Relaxed surfaces of MoMg3N4 (P-1)

Miller indices refer to the conventional cell with roughly a = 5.3 Å, b = 6.1 Å, c = 5.3 Å, alpha = 88.8°, beta = 109.5°, gamma = 89.2°. A slab's termination, or an adsorbate's site, needn't be the most stable one. Unless it was free, the lattice is the bulk crystal's, which may come from another functional.

A (10-1) slab (18 Mg, 6 Mo and 24 N atoms), relaxed in PBEsol:
48
Lattice="6.136 0 0 -0.1705 6.1286 0 0 0 25.6003" pbc="T T F"
N 0.568 2.085 7.209
N 3.899 5.512 7.224
Mg 2.254 3.744 7.303
Mg 2.241 0.742 7.369
N 3.811 2.27 7.378
Mg 5.28 3.872 7.368
N 0.691 5.273 7.522
Mo 5.152 0.975 7.571
N 5.313 0.824 9.434
Mo 0.846 5.174 9.395
N 2.175 3.856 9.514
Mg 3.74 5.381 9.502
N 2.148 0.654 9.576
Mg 0.702 2.262 9.594
Mg 3.738 2.378 9.609
N 5.372 3.962 9.633
N 0.547 5.28 11.626
Mg 2.326 0.728 11.657
Mg 5.37 0.834 11.696
N 3.929 2.447 11.679
N 3.759 5.356 11.739
Mg 2.183 3.851 11.759
N 0.73 2.304 11.854
Mo 5.096 4.045 11.851
Mo 0.915 2.169 13.749
N 5.281 3.911 13.746
Mg 3.828 2.364 13.841
N 2.252 0.859 13.861
N 2.082 3.768 13.921
Mg 0.641 5.381 13.904
Mg 3.685 5.487 13.943
N 5.464 0.935 13.974
N 0.639 2.253 15.967
Mg 2.273 3.837 15.991
Mg 5.309 3.953 16.007
N 3.863 5.561 16.025
Mg 2.271 0.834 16.099
N 3.836 2.359 16.087
Mo 5.165 1.041 16.205
N 0.698 5.391 16.166
Mo 0.859 5.24 18.03
N 5.32 0.942 18.078
Mg 0.731 2.343 18.232
N 2.2 3.945 18.222
Mg 3.77 5.473 18.231
Mg 3.757 2.47 18.297
N 2.112 0.703 18.377
N 5.443 4.13 18.391

A (121) slab (30 Mg, 10 Mo and 40 N atoms), relaxed in PBEsol:
80
Lattice="8.5526 0 0 0.0935 8.6617 0 0 0 23.8864" pbc="T T F"
Mg 4.209 3.128 7.425
N 2.099 3.528 7.439
Mg 2.148 0.975 7.508
N 4.224 1.045 7.457
Mg 6.358 1.021 7.549
Mg 0.046 3.311 7.529
N 4.205 5.469 7.521
N 2.015 7.389 7.487
Mg 4.361 7.644 7.522
Mg 6.399 5.432 7.615
N 0.07 5.514 7.575
N 6.653 7.542 7.555
N 8.557 0.96 7.744
N 6.431 3.277 7.665
Mo 2.359 5.378 7.806
Mo 8.54 7.392 7.854
Mo 6.237 3.229 9.53
Mg 4.251 1.06 9.586
N 2.038 1.085 9.734
N 6.506 1.247 9.738
Mo 0.14 1.301 9.725
N 8.584 3.16 9.737
N 2.227 5.385 9.684
N 8.62 7.531 9.702
N 4.393 3.204 9.758
Mg 2.25 3.251 9.835
N 6.471 5.204 9.814
Mg 4.376 5.419 9.837
Mg 6.488 7.544 9.807
Mg 2.232 7.568 9.802
Mg 8.574 5.311 9.85
N 4.378 7.573 9.861
N 8.558 1.005 11.753
Mo 4.379 7.76 11.764
Mg 2.125 1.048 11.909
Mg 6.472 1.083 11.873
N 6.455 3.29 11.932
N 8.46 5.39 11.941
N 2.391 7.526 11.945
N 6.358 7.493 11.934
Mg 8.616 7.524 11.927
N 4.303 0.964 11.954
Mg 0.08 3.205 11.977
Mg 4.285 3.171 12.013
Mg 2.234 5.391 11.959
N 4.493 5.423 11.952
N 2.199 3.248 12.133
Mo 6.472 5.155 12.123
N 6.473 5.342 14.025
Mg 6.474 7.496 14.049
Mg 2.277 7.605 14.036
N 6.364 1.049 14.129
Mg 8.507 1.003 14.051
N 2.173 1.094 14.15
N 4.251 3.007 14.148
Mg 0.066 5.347 14.084
Mg 4.363 5.371 14.079
N 4.38 7.712 14.072
Mo 2.065 2.953 14.162
N 0.167 3.169 14.152
N 2.231 5.385 14.184
N 8.624 7.531 14.203
Mg 6.506 3.193 14.301
Mo 4.52 1.024 14.356
Mo 2.311 5.524 16.033
N 2.2 3.294 16.143
Mo 8.492 7.538 16.081
N 4.326 0.977 16.221
Mg 4.399 3.232 16.337
N 4.198 5.374 16.331
N 2.228 7.402 16.311
Mg 4.452 7.483 16.271
N 0.106 0.726 16.448
Mg 2.159 0.943 16.358
N 6.533 3.209 16.43
Mg 0.057 3.279 16.378
Mg 6.49 5.271 16.364
N 0.283 5.527 16.4
N 6.646 7.447 16.365
Mg 6.548 1.126 16.462

A (1-21) slab (30 Mg, 10 Mo and 40 N atoms), relaxed in PBEsol:
80
Lattice="8.6622 0 0 0.028 8.7938 0 0 0 23.4852" pbc="T T F"
Mg 3.38 5.579 7.347
N 5.464 5.572 7.35
Mg 5.581 7.669 7.339
N 2.947 7.789 7.262
N 7.821 7.935 7.317
N 0.981 1.135 7.444
Mg 3.179 1.114 7.39
N 7.609 3.133 7.423
Mg 5.431 3.389 7.43
Mg 7.513 5.435 7.409
N 1.026 5.636 7.427
Mg 1.105 3.388 7.543
N 5.542 1.103 7.598
N 3.201 3.288 7.629
Mo 1.116 7.495 7.643
Mo 7.793 1.244 7.695
Mo 5.214 0.904 9.537
N 7.629 1.11 9.529
Mo 3.385 3.583 9.545
Mg 5.498 5.581 9.523
N 1.133 7.682 9.52
N 3.367 1.045 9.565
Mg 1.22 1.127 9.609
N 5.285 3.258 9.594
Mg 7.579 3.343 9.625
N 3.308 5.442 9.607
Mg 3.27 7.611 9.645
Mg 7.622 7.693 9.562
N 5.453 7.809 9.564
N 1.23 3.318 9.729
Mg 1.083 5.452 9.655
N 7.59 5.478 9.763
N 5.498 1.123 11.552
N 3.182 3.285 11.606
Mg 7.579 1.059 11.718
N 1.129 1.163 11.747
Mg 5.473 3.29 11.689
N 7.797 3.288 11.706
Mo 7.734 5.741 11.695
N 7.654 7.623 11.738
Mg 5.437 7.688 11.73
Mg 3.345 1.098 11.755
Mo 1.049 3.045 11.79
N 0.986 5.499 11.779
Mg 3.31 5.496 11.796
Mg 1.203 7.727 11.767
N 5.6 5.501 11.879
N 3.284 7.664 11.933
N 1.193 3.308 13.722
Mg 5.512 1.176 13.84
Mg 7.699 3.335 13.831
N 7.552 5.468 13.756
N 3.329 0.978 13.921
Mg 1.161 1.093 13.923
N 5.475 3.344 13.878
Mo 5.397 5.203 13.94
Mg 1.203 5.443 13.86
N 3.497 5.528 13.891
N 5.415 7.742 13.92
Mg 7.563 7.66 13.876
Mo 3.569 7.883 13.949
N 7.649 1.105 13.965
Mg 3.284 3.206 13.963
N 1.154 7.676 13.956
Mo 7.666 1.292 15.842
Mo 0.989 7.543 15.79
Mg 7.678 5.398 15.942
N 5.581 5.499 15.856
N 3.24 7.683 15.888
N 7.802 7.652 16.041
Mg 3.201 1.118 16.146
N 3.319 3.215 16.135
Mg 5.403 3.207 16.139
N 7.756 3.151 16.058
Mg 1.269 3.352 16.076
Mg 3.351 5.397 16.055
N 1.174 5.654 16.062
Mg 5.603 7.673 16.095
N 0.962 0.852 16.168
N 5.836 0.998 16.223
